Relaxed structures: P4/mbm Nb3B2(110) on Fm-3m Cu(111)

3 cells of Nb3B2(110) on 16 of Cu(111), with [1-10] along [1-21]; the film is strained by +2.3% and −0.2% in the plane and −0.4% along its normal. The learned potential PET-MAD placed the film on the substrate, for up to three pairs of terminations. DFT then relaxed up to 6 Å on each side of the interface, with the rest of the substrate held and the rest of the film rigid, and the same atoms of each slab alone.

The interface (36 B, 96 Cu and 54 Nb atoms), relaxed in r2SCAN+rVV10:
186
Lattice="0 8.7432 0 -10.0957 0 0 0 0 38.4" pbc="T T F"
Cu -8.833 0.724 7.377
Cu -6.309 0.724 7.377
Cu -3.785 0.724 7.377
Cu -1.261 0.724 7.377
Cu -7.571 2.909 7.377
Cu -5.047 2.909 7.377
Cu -2.523 2.909 7.377
Cu 0.001 2.909 7.377
Cu -8.833 5.095 7.377
Cu -6.309 5.095 7.377
Cu -3.785 5.095 7.377
Cu -1.261 5.095 7.377
Cu -7.571 7.281 7.377
Cu -5.047 7.281 7.377
Cu -2.523 7.281 7.377
Cu 0.001 7.281 7.377
Cu -7.572 1.452 9.404
Cu -5.048 1.452 9.404
Cu -2.524 1.452 9.404
Cu 0 1.452 9.404
Cu -8.834 3.638 9.404
Cu -6.31 3.638 9.404
Cu -3.786 3.638 9.404
Cu -1.262 3.638 9.404
Cu -7.572 5.824 9.404
Cu -5.048 5.824 9.404
Cu -2.524 5.824 9.404
Cu 0 5.824 9.404
Cu -8.834 8.009 9.404
Cu -6.31 8.009 9.404
Cu -3.786 8.009 9.404
Cu -1.262 8.009 9.404
Cu -10.091 0.002 11.437
Cu -7.567 0.002 11.437
Cu -5.043 0.002 11.437
Cu -2.519 0.002 11.437
Cu -8.829 2.188 11.437
Cu -6.305 2.188 11.437
Cu -3.781 2.188 11.437
Cu -1.257 2.188 11.437
Cu -10.091 4.374 11.437
Cu -7.567 4.374 11.437
Cu -5.043 4.374 11.437
Cu -2.519 4.374 11.437
Cu -8.829 6.559 11.437
Cu -6.305 6.559 11.437
Cu -3.781 6.559 11.437
Cu -1.257 6.559 11.437
Cu -7.568 2.927 13.434
Cu -8.851 5.103 13.42
Cu -6.285 5.103 13.42
Cu -7.568 7.338 13.422
Cu -8.849 0.778 13.507
Cu -6.287 0.778 13.507
Cu -5 2.901 13.482
Cu -0.04 2.901 13.483
Cu -3.763 5.088 13.476
Cu -1.277 5.088 13.476
Cu -5.022 7.309 13.483
Cu -2.52 7.295 13.547
Cu -0.018 7.309 13.484
Cu -3.764 0.735 13.602
Cu -1.276 0.735 13.603
Cu -2.52 2.892 13.57
Cu -7.569 5.841 15.331
Cu -8.879 3.6 15.401
Cu -6.259 3.6 15.399
Cu -5.036 5.787 15.45
Cu -0.006 5.786 15.451
Cu -8.84 8.058 15.453
Cu -6.298 8.059 15.451
Cu -7.569 1.547 15.568
Cu -3.774 3.613 15.627
Cu -1.268 3.612 15.63
Cu -2.521 5.764 15.552
Cu -5.028 1.48 15.718
Cu -0.013 1.479 15.721
Cu -3.783 7.996 15.674
Cu -1.259 7.995 15.676
Cu -2.521 1.464 15.876
Cu -7.568 4.306 17.202
Cu -8.769 6.559 17.346
Cu -6.369 6.561 17.345
Cu -7.569 0.077 17.425
Cu -5.197 4.258 17.546
Cu -9.942 4.257 17.551
Cu -3.856 6.335 17.561
Cu -1.188 6.333 17.564
Cu -9.958 8.698 17.675
Cu -5.182 8.701 17.671
Cu -2.524 4.006 17.758
Cu -2.524 8.606 17.831
Cu -8.77 2.177 17.898
Cu -6.371 2.18 17.894
Cu -4.013 1.944 18.585
Cu -1.036 1.942 18.584
B -9.405 6.022 19.095
B -5.747 6.021 19.096
B -2.526 6.097 19.114
B -9.324 0.857 19.718
B -5.825 0.857 19.717
Nb -7.576 4.558 19.729
Nb -7.575 7.567 19.717
B -2.526 0.855 19.834
B -9.33 2.641 19.863
B -5.82 2.64 19.863
B -2.526 2.667 19.894
Nb -4.15 4.568 19.889
Nb -0.903 4.568 19.89
Nb -4.186 7.653 19.875
Nb -0.869 7.654 19.876
B -9.266 6.097 20.793
B -5.885 6.097 20.793
B -2.527 6.122 20.843
Nb -7.575 1.724 21.215
Nb -4.199 1.739 21.374
Nb -0.855 1.74 21.375
Nb -9.244 8.3 21.932
Nb -5.906 8.3 21.931
Nb -9.248 3.921 21.965
Nb -5.902 3.921 21.964
Nb -2.527 3.929 22.025
Nb -2.527 8.306 22.005
Nb -7.575 6.109 22.575
Nb -4.216 6.119 22.62
Nb -0.839 6.119 22.621
B -9.255 1.737 23.216
B -5.896 1.737 23.215
B -2.527 1.744 23.247
Nb -7.575 0.191 24.132
Nb -7.575 3.289 24.138
B -9.252 5.19 24.148
B -5.899 5.19 24.148
B -9.25 7.042 24.143
B -5.9 7.042 24.142
Nb -4.218 0.188 24.155
Nb -0.837 0.188 24.155
Nb -4.218 3.294 24.16
Nb -0.836 3.294 24.16
B -2.527 5.196 24.169
B -2.527 7.039 24.167
B -9.258 1.741 25.076
B -5.893 1.741 25.076
B -2.528 1.741 25.076
Nb -7.575 6.112 25.709
Nb -4.21 6.112 25.709
Nb -0.845 6.112 25.709
Nb -9.257 3.923 26.323
Nb -5.892 3.923 26.323
Nb -2.527 3.923 26.323
Nb -9.258 8.302 26.322
Nb -5.893 8.302 26.322
Nb -2.527 8.302 26.322
Nb -7.575 1.742 26.943
Nb -4.21 1.742 26.943
Nb -0.845 1.742 26.943
B -9.258 6.112 27.56
B -5.893 6.112 27.56
B -2.528 6.112 27.56
B -9.259 0.807 28.529
B -5.894 0.807 28.529
B -2.529 0.807 28.529
B -9.259 2.675 28.528
B -5.894 2.675 28.528
B -2.528 2.675 28.528
Nb -7.574 4.556 28.481
Nb -4.209 4.556 28.481
Nb -0.844 4.556 28.481
Nb -7.574 7.672 28.479
Nb -4.208 7.672 28.479
Nb -0.843 7.672 28.479
B -9.258 6.114 29.395
B -5.893 6.114 29.395
B -2.527 6.114 29.395
Nb -7.576 1.742 29.942
Nb -4.211 1.742 29.942
Nb -0.846 1.742 29.942
Nb -9.257 8.278 30.749
Nb -5.892 8.278 30.749
Nb -2.526 8.278 30.749
Nb -9.258 3.957 30.752
Nb -5.892 3.957 30.752
Nb -2.527 3.957 30.752
Nb -7.573 6.116 31.096
Nb -4.208 6.116 31.096
Nb -0.842 6.116 31.096

The strained slab of P4/mbm Nb3B2(110) alone (36 B and 54 Nb atoms), relaxed in r2SCAN+rVV10:
90
Lattice="0 8.7432 0 -10.0957 0 0 0 0 25.6" pbc="T T F"
B -9.26 6.125 6.801
B -5.894 6.125 6.801
B -2.529 6.125 6.801
Nb -7.577 4.651 7.472
Nb -4.212 4.651 7.472
Nb -0.847 4.651 7.472
Nb -7.577 7.599 7.472
Nb -4.212 7.599 7.472
Nb -0.847 7.599 7.472
B -9.26 0.901 7.666
B -5.894 0.901 7.666
B -2.529 0.901 7.666
B -9.26 2.606 7.666
B -5.894 2.606 7.666
B -2.529 2.606 7.666
B -9.26 6.125 8.526
B -5.895 6.125 8.526
B -2.529 6.125 8.526
Nb -7.577 1.753 8.986
Nb -4.212 1.753 8.986
Nb -0.847 1.753 8.986
Nb -9.26 3.95 9.635
Nb -5.894 3.95 9.635
Nb -2.529 3.95 9.635
Nb -9.26 8.3 9.635
Nb -5.894 8.3 9.635
Nb -2.529 8.3 9.635
Nb -7.577 6.125 10.288
Nb -4.212 6.125 10.288
Nb -0.847 6.125 10.288
B -9.26 1.753 10.938
B -5.895 1.753 10.938
B -2.529 1.753 10.938
Nb -7.577 0.194 11.826
Nb -4.212 0.194 11.826
Nb -0.847 0.194 11.826
Nb -7.577 3.312 11.826
Nb -4.212 3.312 11.826
Nb -0.847 3.312 11.826
B -9.26 5.198 11.832
B -5.895 5.198 11.832
B -2.529 5.198 11.832
B -9.26 7.051 11.832
B -5.895 7.051 11.832
B -2.529 7.051 11.832
B -9.26 1.753 12.758
B -5.895 1.753 12.758
B -2.53 1.753 12.758
Nb -7.577 6.125 13.391
Nb -4.212 6.125 13.391
Nb -0.847 6.125 13.391
Nb -9.259 3.935 14.005
Nb -5.894 3.935 14.005
Nb -2.529 3.935 14.005
Nb -9.26 8.314 14.004
Nb -5.895 8.314 14.004
Nb -2.529 8.314 14.004
Nb -7.577 1.754 14.625
Nb -4.212 1.754 14.625
Nb -0.847 1.754 14.625
B -9.26 6.124 15.242
B -5.895 6.124 15.242
B -2.53 6.124 15.242
B -9.261 0.819 16.21
B -5.896 0.819 16.21
B -2.53 0.819 16.21
B -9.261 2.688 16.21
B -5.896 2.688 16.21
B -2.53 2.688 16.21
Nb -7.576 4.568 16.163
Nb -4.211 4.568 16.163
Nb -0.846 4.568 16.163
Nb -7.576 7.684 16.161
Nb -4.21 7.684 16.161
Nb -0.845 7.684 16.161
B -9.26 6.126 17.077
B -5.895 6.126 17.077
B -2.529 6.126 17.077
Nb -7.578 1.755 17.624
Nb -4.213 1.755 17.624
Nb -0.848 1.755 17.624
Nb -9.26 3.97 18.434
Nb -5.894 3.97 18.434
Nb -2.529 3.97 18.434
Nb -9.259 8.29 18.431
Nb -5.894 8.29 18.431
Nb -2.529 8.29 18.431
Nb -7.575 6.128 18.778
Nb -4.21 6.128 18.778
Nb -0.844 6.128 18.778

The interface (36 B, 96 Cu and 54 Nb atoms), relaxed in r2SCAN+rVV10:
186
Lattice="0 8.7432 0 -10.0957 0 0 0 0 38.4" pbc="T T F"
Cu -8.833 0.724 7.134
Cu -6.309 0.724 7.134
Cu -3.785 0.724 7.134
Cu -1.261 0.724 7.134
Cu -7.571 2.909 7.134
Cu -5.047 2.909 7.134
Cu -2.523 2.909 7.134
Cu 0.001 2.909 7.134
Cu -8.833 5.095 7.134
Cu -6.309 5.095 7.134
Cu -3.785 5.095 7.134
Cu -1.261 5.095 7.134
Cu -7.571 7.281 7.134
Cu -5.047 7.281 7.134
Cu -2.523 7.281 7.134
Cu 0.001 7.281 7.134
Cu -7.572 1.452 9.161
Cu -5.048 1.452 9.161
Cu -2.524 1.452 9.161
Cu 0 1.452 9.161
Cu -8.834 3.638 9.161
Cu -6.31 3.638 9.161
Cu -3.786 3.638 9.161
Cu -1.262 3.638 9.161
Cu -7.572 5.824 9.161
Cu -5.048 5.824 9.161
Cu -2.524 5.824 9.161
Cu 0 5.824 9.161
Cu -8.834 8.009 9.161
Cu -6.31 8.009 9.161
Cu -3.786 8.009 9.161
Cu -1.262 8.009 9.161
Cu -10.091 0.002 11.194
Cu -7.567 0.002 11.194
Cu -5.043 0.002 11.194
Cu -2.519 0.002 11.194
Cu -8.829 2.188 11.194
Cu -6.305 2.188 11.194
Cu -3.781 2.188 11.194
Cu -1.257 2.188 11.194
Cu -10.091 4.374 11.194
Cu -7.567 4.374 11.194
Cu -5.043 4.374 11.194
Cu -2.519 4.374 11.194
Cu -8.829 6.559 11.194
Cu -6.305 6.559 11.194
Cu -3.781 6.559 11.194
Cu -1.257 6.559 11.194
Cu -8.828 0.75 13.233
Cu -1.259 0.751 13.244
Cu -8.836 5.102 13.245
Cu -6.317 5.085 13.223
Cu -3.774 5.081 13.215
Cu -1.246 5.096 13.239
Cu -10.09 7.283 13.222
Cu -7.567 7.286 13.225
Cu -5.042 7.29 13.23
Cu -2.519 7.288 13.228
Cu -6.299 0.752 13.272
Cu -3.786 0.752 13.284
Cu -10.089 2.942 13.261
Cu -7.572 2.933 13.266
Cu -5.047 2.915 13.286
Cu -2.512 2.924 13.272
Cu -5.042 5.746 15.196
Cu -2.515 5.778 15.231
Cu -8.84 8.034 15.224
Cu -1.237 8.024 15.228
Cu -10.084 1.538 15.276
Cu -7.587 1.518 15.31
Cu -3.772 3.606 15.336
Cu -10.088 5.834 15.303
Cu -7.577 5.805 15.259
Cu -6.316 7.988 15.251
Cu -3.775 7.97 15.27
Cu -5.049 1.46 15.438
Cu -2.501 1.493 15.356
Cu -6.324 3.628 15.368
Cu -8.837 3.709 15.384
Cu -1.239 3.684 15.387
Cu -7.609 0.043 17.22
Cu -10.074 0.154 17.244
Cu -3.817 6.272 17.236
Cu -6.243 6.362 17.211
Cu -1.336 6.547 17.243
Cu -2.463 8.69 17.246
Cu -8.783 6.622 17.282
Cu -5.061 8.544 17.318
Cu -8.866 2.361 17.444
Cu -5.018 4.04 17.444
Cu -1.183 2.279 17.48
Cu -2.592 4.202 17.486
Cu -6.402 2.078 17.61
Cu -7.48 4.337 17.556
Cu -0.028 4.5 17.642
Cu -3.722 1.977 17.666
Nb -0.152 7.54 19.402
Nb -6.884 7.575 19.397
Nb -3.509 7.596 19.404
Nb -8.562 1 19.665
Nb -5.2 1.029 19.723
Nb -1.828 1.01 19.685
Nb -8.563 5.377 19.713
Nb -5.201 5.409 19.664
Nb -1.832 5.388 19.69
Nb -6.879 3.203 20.448
Nb -3.516 3.205 20.448
Nb -0.15 3.198 20.445
B -8.565 7.568 21.088
B -5.197 7.578 21.088
B -1.83 7.572 21.09
B -8.562 2.266 21.905
B -5.197 2.279 21.914
B -1.833 2.271 21.907
B -8.564 4.125 21.912
B -5.198 4.138 21.905
B -1.831 4.13 21.908
Nb -6.884 0.397 21.983
Nb -3.513 0.401 21.987
Nb -0.147 0.393 21.977
Nb -6.877 6.008 21.981
Nb -3.518 6.01 21.978
Nb -0.15 6 21.988
B -8.563 7.571 22.903
B -5.198 7.574 22.903
B -1.831 7.572 22.904
Nb -6.88 3.201 23.516
Nb -3.515 3.202 23.516
Nb -0.149 3.2 23.516
Nb -8.564 1.029 24.137
Nb -5.198 1.03 24.14
Nb -1.83 1.03 24.139
Nb -8.562 5.372 24.14
Nb -5.197 5.373 24.137
Nb -1.834 5.372 24.139
Nb -6.88 7.573 24.764
Nb -3.515 7.573 24.764
Nb -0.149 7.573 24.764
B -8.563 3.201 25.397
B -5.197 3.201 25.397
B -1.832 3.201 25.397
Nb -6.88 1.641 26.32
Nb -3.515 1.641 26.32
Nb -0.149 1.641 26.32
Nb -6.88 4.76 26.32
Nb -3.515 4.76 26.32
Nb -0.149 4.76 26.32
B -8.563 6.647 26.32
B -5.198 6.647 26.32
B -1.832 6.647 26.32
B -8.563 8.497 26.32
B -5.198 8.497 26.32
B -1.832 8.497 26.32
B -8.563 3.201 27.221
B -5.198 3.201 27.221
B -1.833 3.201 27.221
Nb -6.88 7.573 27.88
Nb -3.514 7.573 27.88
Nb -0.149 7.573 27.88
Nb -8.561 0.995 28.519
Nb -5.196 0.995 28.519
Nb -1.831 0.995 28.519
Nb -8.561 5.407 28.519
Nb -5.196 5.407 28.519
Nb -1.831 5.407 28.519
Nb -6.878 3.201 29.134
Nb -3.513 3.201 29.134
Nb -0.148 3.201 29.134
B -8.563 7.572 29.647
B -5.198 7.572 29.647
B -1.833 7.572 29.647
B -8.562 2.337 30.493
B -5.196 2.337 30.493
B -1.831 2.337 30.493
B -8.561 4.072 30.493
B -5.196 4.072 30.493
B -1.831 4.072 30.493
Nb -6.878 0.319 30.713
Nb -3.513 0.319 30.713
Nb -0.148 0.319 30.713
Nb -6.876 6.083 30.712
Nb -3.511 6.083 30.712
Nb -0.146 6.083 30.712
B -8.559 7.575 31.342
B -5.194 7.575 31.342
B -1.829 7.575 31.342

The strained slab of P4/mbm Nb3B2(110) alone (36 B and 54 Nb atoms), relaxed in r2SCAN+rVV10:
90
Lattice="0 8.7432 0 -10.0957 0 0 0 0 25.6" pbc="T T F"
Nb -6.879 7.568 6.803
Nb -3.514 7.568 6.803
Nb -0.149 7.567 6.803
Nb -8.562 0.951 7.149
Nb -5.197 0.951 7.149
Nb -1.831 0.951 7.149
Nb -8.562 5.441 7.149
Nb -5.197 5.441 7.149
Nb -1.831 5.441 7.149
Nb -6.879 3.196 7.941
Nb -3.514 3.196 7.941
Nb -0.149 3.196 7.941
B -8.562 7.567 8.508
B -5.197 7.567 8.508
B -1.831 7.567 8.508
Nb -6.879 0.385 9.407
Nb -3.514 0.385 9.407
Nb -0.149 0.385 9.407
B -8.562 2.257 9.362
B -5.197 2.257 9.362
B -1.832 2.257 9.361
B -8.562 4.135 9.361
B -5.197 4.135 9.361
B -1.832 4.135 9.361
Nb -6.879 6.007 9.407
Nb -3.514 6.007 9.407
Nb -0.149 6.007 9.407
B -8.562 7.567 10.348
B -5.197 7.567 10.348
B -1.831 7.567 10.348
Nb -6.88 3.196 10.961
Nb -3.514 3.196 10.961
Nb -0.149 3.196 10.961
Nb -8.562 1.024 11.58
Nb -5.197 1.024 11.58
Nb -1.831 1.024 11.58
Nb -8.562 5.367 11.58
Nb -5.197 5.367 11.58
Nb -1.832 5.367 11.58
Nb -6.879 7.567 12.204
Nb -3.514 7.567 12.204
Nb -0.149 7.567 12.204
B -8.562 3.195 12.837
B -5.197 3.195 12.837
B -1.832 3.195 12.837
Nb -6.879 1.636 13.761
Nb -3.514 1.636 13.761
Nb -0.149 1.636 13.761
Nb -6.879 4.755 13.761
Nb -3.514 4.755 13.761
Nb -0.149 4.755 13.761
B -8.562 6.642 13.76
B -5.197 6.642 13.76
B -1.832 6.642 13.76
B -8.562 8.492 13.76
B -5.197 8.492 13.76
B -1.832 8.492 13.76
B -8.563 3.196 14.662
B -5.197 3.196 14.662
B -1.832 3.196 14.662
Nb -6.879 7.567 15.32
Nb -3.514 7.567 15.32
Nb -0.148 7.567 15.32
Nb -8.56 0.989 15.959
Nb -5.195 0.989 15.959
Nb -1.83 0.989 15.959
Nb -8.56 5.402 15.96
Nb -5.195 5.402 15.96
Nb -1.83 5.402 15.96
Nb -6.878 3.195 16.574
Nb -3.512 3.195 16.574
Nb -0.147 3.195 16.574
B -8.562 7.567 17.087
B -5.197 7.567 17.087
B -1.832 7.567 17.087
B -8.561 2.332 17.933
B -5.196 2.332 17.933
B -1.831 2.332 17.933
B -8.561 4.066 17.933
B -5.195 4.066 17.933
B -1.83 4.066 17.933
Nb -6.878 0.313 18.153
Nb -3.513 0.313 18.153
Nb -0.147 0.313 18.153
Nb -6.876 6.077 18.152
Nb -3.511 6.077 18.152
Nb -0.145 6.077 18.152
B -8.559 7.57 18.782
B -5.194 7.57 18.782
B -1.828 7.57 18.782

The interface (36 B, 96 Cu and 54 Nb atoms), relaxed in r2SCAN+rVV10:
186
Lattice="0 8.7432 0 -10.0957 0 0 0 0 38.4" pbc="T T F"
Cu -8.833 0.724 6.892
Cu -6.309 0.724 6.892
Cu -3.785 0.724 6.892
Cu -1.261 0.724 6.892
Cu -7.571 2.909 6.892
Cu -5.047 2.909 6.892
Cu -2.523 2.909 6.892
Cu 0.001 2.909 6.892
Cu -8.833 5.095 6.892
Cu -6.309 5.095 6.892
Cu -3.785 5.095 6.892
Cu -1.261 5.095 6.892
Cu -7.571 7.281 6.892
Cu -5.047 7.281 6.892
Cu -2.523 7.281 6.892
Cu 0.001 7.281 6.892
Cu -7.572 1.452 8.919
Cu -5.048 1.452 8.919
Cu -2.524 1.452 8.919
Cu 0 1.452 8.919
Cu -8.834 3.638 8.919
Cu -6.31 3.638 8.919
Cu -3.786 3.638 8.919
Cu -1.262 3.638 8.919
Cu -7.572 5.824 8.919
Cu -5.048 5.824 8.919
Cu -2.524 5.824 8.919
Cu 0 5.824 8.919
Cu -8.834 8.009 8.919
Cu -6.31 8.009 8.919
Cu -3.786 8.009 8.919
Cu -1.262 8.009 8.919
Cu -10.091 0.002 10.952
Cu -7.567 0.002 10.952
Cu -5.043 0.002 10.952
Cu -2.519 0.002 10.952
Cu -8.829 2.188 10.952
Cu -6.305 2.188 10.952
Cu -3.781 2.188 10.952
Cu -1.257 2.188 10.952
Cu -10.091 4.374 10.952
Cu -7.567 4.374 10.952
Cu -5.043 4.374 10.952
Cu -2.519 4.374 10.952
Cu -8.829 6.559 10.952
Cu -6.305 6.559 10.952
Cu -3.781 6.559 10.952
Cu -1.257 6.559 10.952
Cu -2.518 7.24 12.912
Cu -3.747 0.714 12.978
Cu -1.289 0.715 12.977
Cu -8.841 0.752 13.016
Cu -6.292 0.751 13.014
Cu -10.085 2.917 12.995
Cu -5.048 2.916 12.996
Cu -2.518 2.89 13.004
Cu -7.566 2.957 12.994
Cu -8.826 5.143 13.038
Cu -6.306 5.143 13.037
Cu -1.264 5.109 13.049
Cu -10.082 7.284 12.988
Cu -7.566 7.327 13.035
Cu -5.049 7.282 12.987
Cu -3.772 5.107 13.051
Cu -3.676 7.877 14.906
Cu -1.358 7.881 14.906
Cu -4.821 1.377 15.01
Cu -0.219 1.384 15.011
Cu -7.562 1.526 15.003
Cu -3.784 3.61 14.99
Cu -1.253 3.619 14.987
Cu -8.859 3.726 15.034
Cu -6.274 3.728 15.032
Cu -4.978 5.867 15.137
Cu -0.056 5.871 15.138
Cu -8.897 8.028 15.07
Cu -6.232 8.023 15.068
Cu -7.566 5.906 15.169
Cu -2.518 1.056 16.196
Cu -9.108 2.205 16.848
Cu -6.012 2.215 16.848
Cu -2.511 6.153 16.823
Cu -2.513 3.41 16.939
Cu -4.566 8.479 16.939
Cu -0.467 8.479 16.939
Cu -7.56 8.739 16.927
Cu -7.565 4.295 17.119
Cu -4.676 4.523 17.122
Cu -0.348 4.518 17.12
Cu -8.848 6.495 17.29
Cu -6.278 6.493 17.29
Cu -2.514 8.5 18.477
Nb -4.125 2.041 18.572
Nb -0.902 2.042 18.571
Cu -4.215 6.587 18.732
Cu -0.812 6.587 18.732
Cu -9.126 8.602 18.725
Cu -5.997 8.6 18.727
Nb -7.56 2.061 18.788
Nb -2.513 4.364 19.332
Nb -9.193 4.306 19.396
Nb -5.93 4.306 19.395
B -4.205 8.632 19.942
B -0.821 8.632 19.941
B -7.562 8.707 20.111
B -4.187 3.348 20.736
B -0.84 3.348 20.736
Nb -2.513 1.468 20.783
B -4.2 5.187 20.822
B -0.826 5.187 20.822
Nb -2.513 7.075 20.843
Nb -9.274 1.494 20.871
Nb -5.849 1.494 20.872
B -7.561 3.339 20.854
B -7.561 5.162 20.895
Nb -9.217 7.06 20.862
Nb -5.905 7.059 20.863
B -7.561 8.608 21.842
B -4.196 8.589 21.755
B -0.831 8.589 21.755
Nb -9.252 4.244 22.425
Nb -5.87 4.243 22.425
Nb -2.513 4.247 22.386
Nb -7.561 2.074 23.034
Nb -4.182 2.068 23.002
Nb -0.845 2.068 23.002
Nb -7.561 6.424 23.018
Nb -4.197 6.43 22.995
Nb -0.83 6.43 22.994
Nb -9.248 8.62 23.645
Nb -5.875 8.62 23.645
Nb -2.513 8.615 23.631
B -7.561 4.254 24.283
B -4.19 4.253 24.277
B -0.836 4.253 24.277
B -7.561 0.799 25.195
B -4.196 0.799 25.195
B -0.831 0.799 25.195
Nb -9.244 2.686 25.195
Nb -5.878 2.686 25.195
Nb -2.513 2.686 25.195
Nb -9.244 5.805 25.195
Nb -5.878 5.805 25.195
Nb -2.513 5.805 25.195
B -7.561 7.692 25.195
B -4.196 7.692 25.195
B -0.831 7.692 25.195
B -7.561 4.246 26.118
B -4.196 4.246 26.118
B -0.831 4.246 26.118
Nb -9.244 8.605 26.735
Nb -5.879 8.605 26.735
Nb -2.513 8.605 26.735
Nb -7.561 2.064 27.335
Nb -4.196 2.064 27.335
Nb -0.831 2.064 27.335
Nb -7.56 6.436 27.416
Nb -4.195 6.436 27.416
Nb -0.83 6.436 27.416
Nb -9.243 4.24 27.982
Nb -5.878 4.24 27.982
Nb -2.513 4.24 27.982
B -7.56 8.596 28.551
B -4.195 8.596 28.551
B -0.83 8.596 28.551
Nb -9.241 1.462 29.464
Nb -5.876 1.462 29.464
Nb -2.511 1.462 29.464
B -7.562 3.31 29.53
B -4.197 3.31 29.53
B -0.831 3.31 29.53
B -7.562 5.138 29.541
B -4.197 5.138 29.541
B -0.831 5.138 29.541
Nb -9.241 7.172 29.608
Nb -5.876 7.172 29.608
Nb -2.511 7.172 29.608
B -7.56 8.714 30.277
B -4.195 8.714 30.277
B -0.83 8.714 30.277
Nb -9.244 4.155 30.947
Nb -5.878 4.155 30.947
Nb -2.513 4.155 30.947
Nb -7.561 2.043 31.577
Nb -4.196 2.043 31.577
Nb -0.83 2.043 31.577

The strained slab of P4/mbm Nb3B2(110) alone (36 B and 54 Nb atoms), relaxed in r2SCAN+rVV10:
90
Lattice="0 8.7432 0 -10.0957 0 0 0 0 25.92" pbc="T T F"
Nb -7.56 2.117 6.513
Nb -4.195 2.116 6.513
Nb -0.83 2.117 6.513
Nb -9.243 4.164 7.171
Nb -5.878 4.164 7.171
Nb -2.512 4.164 7.171
B -7.561 0.005 7.89
B -4.195 0.005 7.89
B -0.83 0.005 7.89
Nb -9.243 1.486 8.642
Nb -5.878 1.486 8.642
Nb -2.513 1.487 8.642
B -7.561 3.335 8.589
B -4.195 3.335 8.589
B -0.83 3.335 8.589
B -7.56 5.176 8.555
B -4.195 5.176 8.555
B -0.83 5.176 8.555
Nb -9.243 7.196 8.55
Nb -5.878 7.196 8.55
Nb -2.513 7.196 8.55
B -7.561 8.645 9.623
B -4.195 8.645 9.623
B -0.83 8.645 9.623
Nb -9.243 4.278 10.168
Nb -5.878 4.278 10.168
Nb -2.513 4.278 10.168
Nb -7.56 6.449 10.723
Nb -4.195 6.449 10.723
Nb -0.83 6.449 10.723
Nb -7.561 2.101 10.802
Nb -4.195 2.101 10.802
Nb -0.83 2.101 10.802
Nb -9.243 8.626 11.421
Nb -5.878 8.626 11.421
Nb -2.513 8.626 11.421
B -7.56 4.285 12.041
B -4.195 4.285 12.041
B -0.83 4.285 12.041
B -7.561 0.817 12.959
B -4.195 0.817 12.959
B -0.83 0.817 12.959
Nb -9.243 2.704 12.959
Nb -5.878 2.704 12.959
Nb -2.513 2.704 12.959
Nb -9.243 5.823 12.959
Nb -5.878 5.823 12.959
Nb -2.513 5.823 12.959
B -7.561 7.71 12.959
B -4.195 7.71 12.959
B -0.83 7.71 12.959
B -7.561 4.263 13.883
B -4.195 4.263 13.883
B -0.83 4.263 13.883
Nb -9.243 8.622 14.499
Nb -5.878 8.622 14.499
Nb -2.513 8.622 14.499
Nb -7.56 2.081 15.099
Nb -4.195 2.081 15.099
Nb -0.83 2.081 15.099
Nb -7.559 6.453 15.18
Nb -4.194 6.453 15.18
Nb -0.829 6.453 15.18
Nb -9.242 4.257 15.746
Nb -5.877 4.257 15.746
Nb -2.512 4.257 15.746
B -7.56 8.614 16.315
B -4.194 8.614 16.315
B -0.829 8.614 16.315
Nb -9.241 1.479 17.228
Nb -5.875 1.479 17.228
Nb -2.51 1.479 17.228
B -7.561 3.327 17.294
B -4.196 3.327 17.294
B -0.831 3.327 17.294
B -7.561 5.156 17.305
B -4.196 5.156 17.305
B -0.831 5.156 17.305
Nb -9.241 7.189 17.373
Nb -5.875 7.189 17.373
Nb -2.51 7.189 17.373
B -7.56 8.732 18.041
B -4.194 8.732 18.041
B -0.829 8.732 18.041
Nb -9.243 4.173 18.712
Nb -5.878 4.173 18.712
Nb -2.512 4.173 18.712
Nb -7.56 2.06 19.342
Nb -4.195 2.06 19.342
Nb -0.83 2.06 19.342
